Relaxed structures from a DFT study of these cases:
- (cyclopentadienyl)tris(dimethylamido)hafnium adsorbed on a full inhibitor layer of ethanethiol (bound by EtSH → C2H5S* + ½ H2; 6.3 per nm²) on bare Ru(0001)
- the reaction HfCp(NMe2)3 → C11H22HfN3* + H* (by C-H scission; HfCp(NMe2)3 = (cyclopentadienyl)tris(dimethylamido)hafnium) at a full inhibitor layer of ethanethiol (bound by EtSH → C2H5S* + ½ H2; 6.3 per nm²) on bare Ru(0001)
- the reaction [C2H5S]* + HfCp(NMe2)3 → NMe2* + [C2H5S]Hf(C5H5)(NMe2)2 (HfCp(NMe2)3 = (cyclopentadienyl)tris(dimethylamido)hafnium) at a full inhibitor layer of ethanethiol (bound by EtSH → C2H5S* + ½ H2; 6.3 per nm²) on bare Ru(0001)
- the reaction HfCp(NMe2)3 → Hf(C5H5)(NMe2)2* + NMe2* (HfCp(NMe2)3 = (cyclopentadienyl)tris(dimethylamido)hafnium) at a full inhibitor layer of ethanethiol (bound by EtSH → C2H5S* + ½ H2; 6.3 per nm²) on bare Ru(0001)
- (cyclopentadienyl)tris(dimethylamido)hafnium adsorbed on a full inhibitor layer of ethanethiol (bound by EtSH → C2H5S* + ½ H2; 6.3 per nm²), less one molecule per cell, on bare Ru(0001)
- the reaction HfCp(NMe2)3 → C11H22HfN3* + H* (by C-H scission; HfCp(NMe2)3 = (cyclopentadienyl)tris(dimethylamido)hafnium) at a full inhibitor layer of ethanethiol (bound by EtSH → C2H5S* + ½ H2; 6.3 per nm²), less one molecule per cell, on bare Ru(0001)
- the reaction [C2H5S]* + HfCp(NMe2)3 → NMe2* + [C2H5S]Hf(C5H5)(NMe2)2 (HfCp(NMe2)3 = (cyclopentadienyl)tris(dimethylamido)hafnium) at a full inhibitor layer of ethanethiol (bound by EtSH → C2H5S* + ½ H2; 6.3 per nm²), less one molecule per cell, on bare Ru(0001)
- the reaction HfCp(NMe2)3 → Hf(C5H5)(NMe2)2* + NMe2* (HfCp(NMe2)3 = (cyclopentadienyl)tris(dimethylamido)hafnium) at a full inhibitor layer of ethanethiol (bound by EtSH → C2H5S* + ½ H2; 6.3 per nm²), less one molecule per cell, on bare Ru(0001)

They can include metastable forms and reference structures, such as a clean host or a free molecule. Learned potentials proposed many of the starting structures, and made any amorphous part.

A slab (C31H73HfN3Ru100S10), relaxed in r2SCAN+rVV10 with the first 50 atoms held:
218
Lattice="13.485 0 0 -6.7425 11.6784 0 0 0 32.5" pbc="T T F"
Ru 0 1.557 6
Ru 2.697 1.557 6
Ru 5.394 1.557 6
Ru 8.091 1.557 6
Ru 10.788 1.557 6
Ru -1.349 3.893 6
Ru 1.348 3.893 6
Ru 4.045 3.893 6
Ru 6.742 3.893 6
Ru 9.439 3.893 6
Ru -2.697 6.229 6
Ru 0 6.229 6
Ru 2.697 6.229 6
Ru 5.394 6.229 6
Ru 8.091 6.229 6
Ru -4.046 8.564 6
Ru -1.349 8.564 6
Ru 1.348 8.564 6
Ru 4.045 8.564 6
Ru 6.742 8.564 6
Ru -5.394 10.9 6
Ru -2.697 10.9 6
Ru 0 10.9 6
Ru 2.697 10.9 6
Ru 5.394 10.9 6
Ru 1.348 0.779 8.126
Ru 4.045 0.779 8.126
Ru 6.742 0.779 8.126
Ru 9.439 0.779 8.126
Ru 12.136 0.779 8.126
Ru 0 3.114 8.126
Ru 2.697 3.114 8.126
Ru 5.394 3.114 8.126
Ru 8.091 3.114 8.126
Ru 10.788 3.114 8.126
Ru -1.349 5.45 8.126
Ru 1.348 5.45 8.126
Ru 4.045 5.45 8.126
Ru 6.742 5.45 8.126
Ru 9.439 5.45 8.126
Ru -2.697 7.786 8.126
Ru 0 7.786 8.126
Ru 2.697 7.786 8.126
Ru 5.394 7.786 8.126
Ru 8.091 7.786 8.126
Ru -4.046 10.121 8.126
Ru -1.349 10.121 8.126
Ru 1.348 10.121 8.126
Ru 4.045 10.121 8.126
Ru 6.742 10.121 8.126
Ru -0.001 1.556 10.226
Ru 10.795 1.55 10.237
Ru -1.345 3.904 10.244
Ru 4.053 3.885 10.247
Ru 6.751 3.889 10.214
Ru 0.005 6.223 10.217
Ru 5.39 6.23 10.226
Ru -4.04 8.558 10.241
Ru -1.358 8.569 10.231
Ru 1.36 8.551 10.244
Ru 4.049 8.563 10.247
Ru 6.744 8.562 10.226
Ru -5.393 10.897 10.241
Ru -2.702 10.898 10.231
Ru -0.009 10.904 10.227
Ru 2.702 10.899 10.231
Ru 5.394 10.904 10.228
Ru 2.702 1.557 10.262
Ru 5.396 1.565 10.267
Ru 8.091 1.578 10.262
Ru 1.353 3.919 10.263
Ru 9.424 3.885 10.284
Ru -2.697 6.222 10.255
Ru 2.682 6.219 10.281
Ru 8.097 6.213 10.253
Ru 1.332 0.762 12.294
Ru 6.731 0.762 12.305
Ru 9.458 0.778 12.299
Ru 12.139 0.763 12.298
Ru -0.014 3.104 12.294
Ru 2.726 3.102 12.299
Ru 5.39 3.094 12.333
Ru 10.808 3.13 12.313
Ru -1.331 5.429 12.308
Ru 4.047 5.446 12.304
Ru 6.729 5.406 12.269
Ru -2.711 7.778 12.321
Ru 0.003 7.804 12.278
Ru 5.403 7.754 12.298
Ru 8.102 7.777 12.294
Ru 2.733 7.851 12.348
Ru -4.04 10.132 12.31
Ru -1.342 10.102 12.296
Ru 1.354 10.122 12.28
Ru 4.03 10.137 12.303
Ru 6.737 10.095 12.29
Ru 3.992 0.748 12.402
Ru 9.463 5.503 12.358
Ru 8.13 3.109 12.556
Ru 1.445 5.412 12.578
H 4.081 2.24 13.381
S -0.096 1.606 14.014
S -0.079 6.354 13.976
S 6.724 8.565 14.026
S -0.048 10.92 14.003
S 9.599 2.183 14.108
S 6.66 4.047 14.132
S 2.964 4.834 14.282
S -3.199 6.641 14.342
S 3.534 9.028 14.284
S -3.319 11.102 14.309
H 2.318 10.848 15.239
H -5.52 11.431 15.225
H 6.721 6.118 15.271
H 2.573 6.97 15.314
H 8.239 5.235 15.435
H 4.235 6.45 15.43
H -3.916 8.658 15.377
H 1.445 9.326 15.412
H 2.25 1.142 15.525
C 7.159 5.159 15.545
H 8.314 7.434 15.487
C 2.416 9.802 15.529
C 2.213 0.052 15.556
H -1.305 2.77 15.633
C 3.205 6.132 15.59
C -4.112 7.611 15.617
H 5.693 9.934 15.612
H 5.527 0.293 15.762
H 11.469 0.307 15.758
C -0.617 1.936 15.754
H 7.947 2.313 15.828
C -0.16 6.541 15.797
C 6.487 9.206 15.756
C -0.433 11.209 15.786
C 9.029 2.181 15.887
H -0.947 7.283 15.92
H -1.655 9.452 15.932
H 7.42 9.719 15.977
H 3.868 2.42 16.053
H 9.829 4.176 16.114
H -1.475 4.895 16.112
H 0.786 6.973 16.125
H 0.237 4.473 16.216
H 0.482 11.633 16.202
H 9.249 1.18 16.265
H 0.271 2.279 16.288
C 12.217 0.75 16.423
C -0.501 5.234 16.465
C -0.891 9.966 16.519
H 5.251 7.639 16.59
C 9.72 3.261 16.698
H -0.068 9.278 16.711
H 6.207 11.662 16.673
H 5.558 2.258 16.809
C 6.138 8.217 16.844
C 4.492 2.367 16.94
C 6.72 4.729 16.921
C 2.941 9.658 16.945
H -4.066 10.101 16.917
C -4.193 11.185 16.934
H 10.715 2.951 17.009
H 5.634 4.738 17.01
C 2.976 5.652 17
C -3.662 7.247 17.021
H 6.957 7.533 17.057
H 3.915 10.134 17.067
H 2.141 2.912 17.236
H 7.069 3.73 17.181
H 3.628 4.814 17.24
H 1.947 5.338 17.166
H 9.661 6.187 17.232
H -2.603 7.459 17.184
H 3.045 8.609 17.231
H -3.266 11.621 17.315
H 11.724 1.054 17.353
H -1.331 10.235 17.483
H 9.152 3.501 17.602
H -0.54 5.349 17.554
H -4.998 11.413 17.642
H 7.127 5.421 17.665
H 3.197 6.459 17.707
H 2.247 10.13 17.651
H -4.229 7.824 17.76
H 5.92 8.769 17.766
H 6.739 0.694 18
N 3.991 2.502 18.165
C 2.532 2.653 18.223
H 2.063 1.722 18.549
H 2.25 3.436 18.928
C 6.688 0.814 19.07
H 5.204 6.04 19.17
H 8.238 2.352 19.472
H -1.67 11.063 19.64
H 3.901 4.983 19.722
C 7.479 1.683 19.849
C 5.802 0.125 19.938
H 7.503 5.598 19.902
Hf 5.076 2.502 20.036
C 4.871 5.407 20.004
N 5.84 4.361 20.302
H 2.957 0.573 20.623
C 7.1 4.948 20.694
H 7.843 4.182 20.911
H 4.705 6.057 20.876
H 1.614 1.538 21.239
C 7.08 1.545 21.201
C 6.048 0.575 21.258
N 3.504 2.485 21.322
C 2.676 1.297 21.394
H 6.983 5.574 21.591
H 7.484 2.085 22.044
H 5.535 0.246 22.149
H 2.103 3.765 22.248
H 3.789 4.315 22.303
H 2.761 0.796 22.371
C 3.147 3.435 22.353
H 3.247 2.998 23.358

A slab (C31H73HfN3Ru100S10), relaxed in r2SCAN+rVV10 with the first 50 atoms held:
218
Lattice="13.485 0 0 -6.7425 11.6784 0 0 0 32.5" pbc="T T F"
Ru 0 1.557 6
Ru 2.697 1.557 6
Ru 5.394 1.557 6
Ru 8.091 1.557 6
Ru 10.788 1.557 6
Ru -1.349 3.893 6
Ru 1.348 3.893 6
Ru 4.045 3.893 6
Ru 6.742 3.893 6
Ru 9.439 3.893 6
Ru -2.697 6.229 6
Ru 0 6.229 6
Ru 2.697 6.229 6
Ru 5.394 6.229 6
Ru 8.091 6.229 6
Ru -4.046 8.564 6
Ru -1.349 8.564 6
Ru 1.348 8.564 6
Ru 4.045 8.564 6
Ru 6.742 8.564 6
Ru -5.394 10.9 6
Ru -2.697 10.9 6
Ru 0 10.9 6
Ru 2.697 10.9 6
Ru 5.394 10.9 6
Ru 1.348 0.779 8.126
Ru 4.045 0.779 8.126
Ru 6.742 0.779 8.126
Ru 9.439 0.779 8.126
Ru 12.136 0.779 8.126
Ru 0 3.114 8.126
Ru 2.697 3.114 8.126
Ru 5.394 3.114 8.126
Ru 8.091 3.114 8.126
Ru 10.788 3.114 8.126
Ru -1.349 5.45 8.126
Ru 1.348 5.45 8.126
Ru 4.045 5.45 8.126
Ru 6.742 5.45 8.126
Ru 9.439 5.45 8.126
Ru -2.697 7.786 8.126
Ru 0 7.786 8.126
Ru 2.697 7.786 8.126
Ru 5.394 7.786 8.126
Ru 8.091 7.786 8.126
Ru -4.046 10.121 8.126
Ru -1.349 10.121 8.126
Ru 1.348 10.121 8.126
Ru 4.045 10.121 8.126
Ru 6.742 10.121 8.126
Ru 10.793 1.548 10.23
Ru 0.001 1.555 10.225
Ru -1.339 3.906 10.241
Ru 6.748 3.885 10.21
Ru 0.005 6.231 10.211
Ru 5.385 6.231 10.238
Ru -4.042 8.56 10.24
Ru -1.362 8.574 10.235
Ru 1.359 8.557 10.238
Ru 4.049 8.564 10.249
Ru 6.742 8.562 10.224
Ru -5.392 10.899 10.238
Ru -2.698 10.903 10.239
Ru -0.005 10.903 10.23
Ru 2.703 10.892 10.237
Ru 5.385 10.897 10.235
Ru 2.706 1.557 10.262
Ru 5.391 1.569 10.266
Ru 8.09 1.582 10.269
Ru 1.365 3.91 10.262
Ru 4.055 3.883 10.258
Ru 9.423 3.885 10.272
Ru -2.698 6.228 10.25
Ru 2.676 6.212 10.271
Ru 8.102 6.217 10.251
Ru 1.334 0.763 12.294
Ru 6.733 0.755 12.307
Ru 9.469 0.767 12.296
Ru 12.134 0.754 12.293
Ru -0.019 3.091 12.286
Ru 10.81 3.132 12.297
Ru -1.335 5.434 12.303
Ru 4.058 5.489 12.271
Ru 6.745 5.465 12.277
Ru 9.482 5.501 12.348
Ru -2.718 7.778 12.327
Ru 0.004 7.808 12.266
Ru 2.725 7.819 12.332
Ru 5.403 7.758 12.31
Ru 8.103 7.785 12.293
Ru -4.037 10.136 12.307
Ru -1.332 10.113 12.303
Ru 1.351 10.122 12.287
Ru 4.018 10.114 12.33
Ru 6.737 10.115 12.286
Ru 4.002 0.737 12.383
Ru 5.392 3.116 12.368
Ru 2.729 3.155 12.359
Ru 1.405 5.41 12.545
Ru 8.15 3.085 12.556
H 4.103 2.287 13.356
S -0.099 1.576 14.005
S 6.641 4.049 14.014
S -0.077 6.382 13.971
S 6.732 8.601 14.008
S -0.036 10.931 14.039
S 9.642 2.172 14.082
S -3.202 6.553 14.326
S 3.491 8.886 14.296
S -3.323 11.098 14.3
S 2.106 4.159 14.392
H 4.324 4.891 14.967
H 3.184 6.228 14.995
H -5.53 11.385 15.221
C 3.334 5.192 15.309
H -4.494 8.292 15.33
H 1.36 9.139 15.35
H 2.285 10.639 15.396
H 8.188 6.723 15.473
H 2.257 1.084 15.602
C 9.138 7.244 15.588
C 2.337 9.563 15.563
C -4.538 11.671 15.566
H -1.252 2.741 15.664
H 5.611 9.736 15.721
H 11.545 0.249 15.783
H 5.488 0.258 15.783
C -0.563 1.904 15.761
H 8.062 2.067 15.842
C -0.024 6.556 15.8
C 6.393 8.982 15.79
C -0.454 11.197 15.833
C 9.148 2.102 15.867
H 4.787 2.87 15.9
C 6.498 4.192 15.854
H 6.018 5.158 16.001
H 0.994 6.872 16.039
H -0.704 7.389 15.97
H -1.678 9.441 15.968
H 9.608 4.201 16.068
H 5.111 7.293 16.122
H 9.519 1.147 16.242
H 7.512 4.262 16.243
H -1.446 5.003 16.16
H 7.303 9.439 16.179
H 0.346 2.249 16.26
H 0.433 11.644 16.289
C 12.291 0.708 16.439
H 0.235 4.503 16.413
H 6.269 2.137 16.493
C 5.7 3.064 16.469
C -0.474 5.318 16.541
C -0.901 9.943 16.549
C 5.94 7.802 16.618
C 9.686 3.28 16.653
H -0.073 9.256 16.711
H 6.293 11.629 16.682
C 3.161 5.036 16.809
H 6.746 7.091 16.795
H -4.159 9.95 16.832
H 10.737 3.146 16.906
C -4.203 11.039 16.904
C -3.767 7.097 16.984
C 2.807 9.236 16.968
H 3.086 3.987 17.105
H -2.818 7.631 17.074
H 2.913 8.158 17.116
H 2.254 5.537 17.152
H 9.899 6.053 17.245
H 3.773 9.698 17.183
H 4.007 5.48 17.344
H -3.227 11.369 17.266
H 11.804 1.01 17.372
H 5.427 3.327 17.496
H -1.311 10.196 17.532
H 9.134 3.41 17.589
H -0.575 5.54 17.61
H 5.587 8.156 17.591
H 9.03 7.516 17.727
H 2.088 9.611 17.704
H -4.951 11.303 17.66
H 5.064 0.883 18.222
H 2.986 1.485 18.429
H 7.512 5.138 18.549
H 1.39 2.435 18.625
H 7.419 1.991 18.759
C 2.426 2.271 18.906
H 5.346 6.268 18.959
C 5.505 0.965 19.203
C 6.755 1.551 19.486
H 1.948 4.866 19.521
C 7.465 4.829 19.605
H 8.071 3.932 19.726
N 3.016 3.063 19.814
N 6.104 4.603 20.032
C 5.355 5.85 19.974
H 7.935 5.633 20.19
C 2.128 4.122 20.306
H 4.313 5.708 20.277
C 4.936 0.522 20.424
H 3.971 0.049 20.535
Hf 4.996 3.007 20.634
H 1.162 3.695 20.597
H 5.791 6.609 20.642
C 6.964 1.487 20.883
H 2.563 4.616 21.174
H 7.822 1.868 21.418
C 5.842 0.841 21.464
H 5.699 0.644 22.516
N 4.547 3.607 22.528
H 3.1 2.082 22.659
H 5.92 5.169 22.763
C 3.584 2.836 23.288
C 5.188 4.61 23.348
H 2.788 3.479 23.694
H 4.454 5.323 23.753
H 4.049 2.317 24.141
H 5.708 4.163 24.209

A slab (C20H50Ru100S10), relaxed in r2SCAN+rVV10 with the first 50 atoms held:
180
Lattice="13.485 0 0 -6.7425 11.6784 0 0 0 25" pbc="T T F"
Ru 0 1.557 6
Ru 2.697 1.557 6
Ru 5.394 1.557 6
Ru 8.091 1.557 6
Ru 10.788 1.557 6
Ru -1.349 3.893 6
Ru 1.348 3.893 6
Ru 4.045 3.893 6
Ru 6.742 3.893 6
Ru 9.439 3.893 6
Ru -2.697 6.229 6
Ru 0 6.229 6
Ru 2.697 6.229 6
Ru 5.394 6.229 6
Ru 8.091 6.229 6
Ru -4.046 8.564 6
Ru -1.349 8.564 6
Ru 1.348 8.564 6
Ru 4.045 8.564 6
Ru 6.742 8.564 6
Ru -5.394 10.9 6
Ru -2.697 10.9 6
Ru 0 10.9 6
Ru 2.697 10.9 6
Ru 5.394 10.9 6
Ru 1.348 0.779 8.126
Ru 4.045 0.779 8.126
Ru 6.742 0.779 8.126
Ru 9.439 0.779 8.126
Ru 12.136 0.779 8.126
Ru 0 3.114 8.126
Ru 2.697 3.114 8.126
Ru 5.394 3.114 8.126
Ru 8.091 3.114 8.126
Ru 10.788 3.114 8.126
Ru -1.349 5.45 8.126
Ru 1.348 5.45 8.126
Ru 4.045 5.45 8.126
Ru 6.742 5.45 8.126
Ru 9.439 5.45 8.126
Ru -2.697 7.786 8.126
Ru 0 7.786 8.126
Ru 2.697 7.786 8.126
Ru 5.394 7.786 8.126
Ru 8.091 7.786 8.126
Ru -4.046 10.121 8.126
Ru -1.349 10.121 8.126
Ru 1.348 10.121 8.126
Ru 4.045 10.121 8.126
Ru 6.742 10.121 8.126
Ru 10.792 1.548 10.23
Ru 0 1.554 10.226
Ru -1.34 3.909 10.241
Ru 4.054 3.884 10.246
Ru 6.747 3.885 10.218
Ru 0.005 6.228 10.212
Ru 5.389 6.233 10.243
Ru -4.041 8.562 10.244
Ru -1.362 8.573 10.235
Ru 1.36 8.556 10.239
Ru 6.741 8.562 10.228
Ru -5.391 10.897 10.243
Ru -2.697 10.902 10.246
Ru -0.004 10.901 10.232
Ru 2.704 10.892 10.239
Ru 5.385 10.896 10.236
Ru 2.704 1.554 10.251
Ru 5.394 1.568 10.253
Ru 8.091 1.58 10.268
Ru 1.365 3.908 10.265
Ru 9.422 3.886 10.273
Ru -2.699 6.228 10.252
Ru 2.676 6.212 10.272
Ru 8.1 6.216 10.256
Ru 4.05 8.563 10.251
Ru 1.346 0.766 12.294
Ru 4.011 0.775 12.339
Ru 6.721 0.765 12.306
Ru 9.471 0.772 12.3
Ru 12.132 0.754 12.291
Ru -0.022 3.095 12.286
Ru 2.757 3.129 12.326
Ru 5.371 3.097 12.322
Ru 10.808 3.132 12.298
Ru -1.333 5.434 12.307
Ru 4.056 5.472 12.267
Ru 6.744 5.457 12.291
Ru -2.715 7.784 12.328
Ru 0.006 7.806 12.268
Ru 2.727 7.817 12.333
Ru 5.407 7.757 12.314
Ru 8.102 7.788 12.297
Ru -4.028 10.15 12.321
Ru -1.338 10.107 12.306
Ru 1.352 10.121 12.288
Ru 4.017 10.113 12.334
Ru 6.736 10.115 12.292
Ru 9.48 5.504 12.354
Ru 1.418 5.401 12.545
Ru 8.135 3.088 12.559
S -0.112 1.579 14.002
S 6.582 4.005 14.018
S -0.059 6.373 13.97
S 6.737 8.6 14.016
S -0.038 10.93 14.026
S 9.63 2.189 14.08
S -3.194 6.573 14.322
S 3.495 8.876 14.297
S -3.328 11.218 14.292
S 2.171 4.114 14.367
H 4.337 4.944 15.03
H 3.12 6.208 15.091
H -4.41 8.368 15.325
H 1.352 9.111 15.34
H -5.501 11.421 15.295
C 3.325 5.168 15.359
H 2.277 10.612 15.406
H 2.182 1.231 15.472
H 8.214 6.828 15.479
C 2.217 0.144 15.562
H -1.349 2.679 15.64
C 9.181 7.315 15.586
C 2.328 9.535 15.562
H 11.539 0.162 15.72
C -0.631 1.868 15.746
H 5.522 0.27 15.777
C -0.032 6.516 15.801
C 6.408 8.935 15.812
H 5.628 9.693 15.765
C -0.446 11.185 15.818
H 8.082 2.029 15.852
C 9.166 2.085 15.87
H 4.829 2.789 15.949
C 6.509 4.141 15.867
H -1.709 9.453 15.916
H 6.019 5.098 16.034
H -0.708 7.35 15.981
H 9.62 4.184 16.11
H -1.478 4.976 16.106
H 0.985 6.818 16.064
H 5.129 7.234 16.083
H 9.556 1.13 16.221
H 7.536 4.229 16.214
H 7.323 9.379 16.209
H 0.249 2.239 16.274
H 0.196 4.441 16.324
H 0.455 11.596 16.279
C 12.254 0.641 16.396
H 6.332 2.081 16.515
C 5.748 2.998 16.503
C -0.499 5.26 16.494
C -0.939 9.94 16.519
C 5.948 7.732 16.605
H 6.279 11.59 16.648
C 9.683 3.256 16.684
H -0.132 9.235 16.708
C 3.129 4.925 16.847
H 6.753 7.02 16.775
H 10.725 3.12 16.969
C -3.727 7.148 16.981
C 2.795 9.191 16.963
H -3.979 10.302 17.012
C -4.096 11.387 16.95
H 3.123 3.86 17.085
H -2.763 7.652 17.073
H 2.898 8.111 17.099
H 3.597 0.162 17.236
H 2.183 5.342 17.195
H 9.905 6.098 17.241
H 3.761 9.647 17.186
H 11.739 0.915 17.323
H 3.932 5.396 17.423
H 5.489 3.246 17.535
H -1.379 10.208 17.484
H 9.101 3.369 17.603
H -0.588 5.436 17.571
H 5.579 8.056 17.583
H 1.897 0.012 17.689
H 9.082 7.588 17.723
H 2.075 9.557 17.703

A slab (C31H73HfN3Ru100S10, net moment 1 μB), relaxed in r2SCAN+rVV10 with the first 50 atoms held:
218
Lattice="13.485 0 0 -6.7425 11.6784 0 0 0 32.5" pbc="T T F"
Ru 0 1.557 6
Ru 2.697 1.557 6
Ru 5.394 1.557 6
Ru 8.091 1.557 6
Ru 10.788 1.557 6
Ru -1.349 3.893 6
Ru 1.348 3.893 6
Ru 4.045 3.893 6
Ru 6.742 3.893 6
Ru 9.439 3.893 6
Ru -2.697 6.229 6
Ru 0 6.229 6
Ru 2.697 6.229 6
Ru 5.394 6.229 6
Ru 8.091 6.229 6
Ru -4.046 8.564 6
Ru -1.349 8.564 6
Ru 1.348 8.564 6
Ru 4.045 8.564 6
Ru 6.742 8.564 6
Ru -5.394 10.9 6
Ru -2.697 10.9 6
Ru 0 10.9 6
Ru 2.697 10.9 6
Ru 5.394 10.9 6
Ru 1.348 0.779 8.126
Ru 4.045 0.779 8.126
Ru 6.742 0.779 8.126
Ru 9.439 0.779 8.126
Ru 12.136 0.779 8.126
Ru 0 3.114 8.126
Ru 2.697 3.114 8.126
Ru 5.394 3.114 8.126
Ru 8.091 3.114 8.126
Ru 10.788 3.114 8.126
Ru -1.349 5.45 8.126
Ru 1.348 5.45 8.126
Ru 4.045 5.45 8.126
Ru 6.742 5.45 8.126
Ru 9.439 5.45 8.126
Ru -2.697 7.786 8.126
Ru 0 7.786 8.126
Ru 2.697 7.786 8.126
Ru 5.394 7.786 8.126
Ru 8.091 7.786 8.126
Ru -4.046 10.121 8.126
Ru -1.349 10.121 8.126
Ru 1.348 10.121 8.126
Ru 4.045 10.121 8.126
Ru 6.742 10.121 8.126
Ru 10.793 1.547 10.23
Ru 0.001 1.555 10.225
Ru -1.339 3.906 10.241
Ru 6.748 3.885 10.21
Ru 0.005 6.231 10.211
Ru 5.385 6.231 10.238
Ru -4.041 8.56 10.24
Ru -1.361 8.574 10.236
Ru 1.36 8.556 10.237
Ru 4.05 8.564 10.249
Ru 6.742 8.562 10.224
Ru -5.392 10.899 10.237
Ru -2.698 10.903 10.239
Ru -0.005 10.903 10.229
Ru 2.703 10.892 10.237
Ru 5.385 10.897 10.235
Ru 2.707 1.556 10.262
Ru 5.392 1.569 10.266
Ru 8.09 1.581 10.269
Ru 1.365 3.91 10.261
Ru 4.056 3.883 10.259
Ru 9.423 3.884 10.272
Ru -2.698 6.228 10.251
Ru 2.676 6.212 10.271
Ru 8.102 6.217 10.25
Ru 1.334 0.763 12.294
Ru 6.733 0.755 12.307
Ru 9.47 0.767 12.296
Ru 12.134 0.755 12.293
Ru -0.019 3.091 12.286
Ru 10.81 3.131 12.298
Ru -1.334 5.434 12.303
Ru 4.058 5.488 12.272
Ru 6.745 5.465 12.277
Ru 9.483 5.501 12.348
Ru -2.718 7.779 12.328
Ru 0.004 7.807 12.266
Ru 2.725 7.82 12.332
Ru 5.404 7.758 12.31
Ru 8.103 7.785 12.292
Ru -4.036 10.137 12.307
Ru -1.332 10.113 12.303
Ru 1.35 10.121 12.286
Ru 4.018 10.114 12.33
Ru 6.738 10.115 12.286
Ru 4.003 0.737 12.384
Ru 5.394 3.116 12.367
Ru 2.73 3.155 12.359
Ru 1.405 5.411 12.545
Ru 8.15 3.085 12.556
H 4.105 2.287 13.356
S -0.098 1.577 14.005
S 6.642 4.05 14.015
S -0.076 6.382 13.972
S 6.733 8.602 14.009
S -0.036 10.931 14.039
S 9.641 2.173 14.082
S -3.203 6.553 14.326
S 3.491 8.887 14.296
S -3.324 11.1 14.299
S 2.108 4.162 14.391
H 4.326 4.892 14.969
H 3.186 6.229 14.996
H -5.528 11.387 15.222
C 3.336 5.193 15.31
H -4.498 8.286 15.333
H 1.362 9.14 15.351
H 2.286 10.641 15.392
H 8.187 6.715 15.475
H 2.261 1.084 15.607
C 9.136 7.239 15.589
C 2.339 9.566 15.562
C -4.536 11.671 15.568
H -1.257 2.742 15.657
H 5.612 9.739 15.72
H 11.549 0.247 15.786
H 5.487 0.256 15.783
C -0.565 1.907 15.758
H 8.064 2.067 15.845
C -0.024 6.557 15.801
C 6.393 8.984 15.79
C -0.454 11.196 15.832
C 9.15 2.102 15.868
H 4.786 2.868 15.897
C 6.5 4.186 15.856
H 6.021 5.153 16.005
H 0.994 6.875 16.04
H -0.705 7.391 15.969
H -1.676 9.439 15.97
H 9.617 4.2 16.066
H 5.115 7.291 16.12
H 9.522 1.147 16.242
H 7.514 4.255 16.243
H -1.446 5.005 16.167
H 7.303 9.441 16.179
H 0.341 2.258 16.257
H 0.432 11.644 16.288
C 12.295 0.711 16.44
H 0.237 4.506 16.416
H 6.267 2.13 16.486
C 5.7 3.058 16.466
C -0.472 5.321 16.543
C 5.94 7.804 16.617
C -0.9 9.942 16.55
C 9.691 3.28 16.653
H -0.072 9.257 16.714
H 6.3 11.636 16.686
C 3.163 5.035 16.81
H 6.747 7.096 16.802
H -4.154 9.947 16.829
H 10.739 3.142 16.912
C -4.199 11.036 16.904
C -3.769 7.091 16.985
C 2.811 9.242 16.967
H 3.091 3.987 17.11
H -2.821 7.626 17.076
H 2.917 8.164 17.119
H 2.255 5.534 17.154
H 9.897 6.047 17.248
H 3.777 9.705 17.181
H 4.007 5.48 17.345
H -3.225 11.367 17.267
H 11.808 1.014 17.373
H 5.426 3.316 17.494
H -1.309 10.198 17.532
H 9.135 3.415 17.586
H -0.57 5.544 17.612
H 5.582 8.159 17.589
H 9.027 7.51 17.728
H 2.092 9.619 17.703
H -4.946 11.298 17.66
H 5.065 0.88 18.24
H 2.993 1.485 18.453
H 7.527 5.136 18.568
H 1.399 2.438 18.662
H 7.421 1.994 18.771
C 2.435 2.27 18.933
H 5.359 6.268 18.95
C 5.511 0.96 19.219
C 6.76 1.55 19.499
C 7.467 4.827 19.624
H 1.956 4.872 19.552
H 8.07 3.929 19.753
N 3.043 3.075 19.852
N 6.101 4.606 20.039
C 5.357 5.855 19.967
H 7.935 5.63 20.214
C 2.149 4.131 20.336
H 4.313 5.718 20.263
C 4.947 0.516 20.441
H 3.983 0.042 20.555
H 1.186 3.702 20.639
H 5.792 6.616 20.633
Hf 4.994 3.007 20.651
C 6.973 1.484 20.896
H 2.581 4.636 21.2
H 7.831 1.866 21.43
C 5.855 0.835 21.479
H 5.714 0.638 22.531
N 4.566 3.605 22.549
H 3.095 2.106 22.68
H 5.957 5.151 22.779
C 3.589 2.853 23.31
C 5.225 4.598 23.368
H 2.803 3.508 23.715
H 4.503 5.317 23.783
H 4.045 2.327 24.163
H 5.749 4.142 24.223
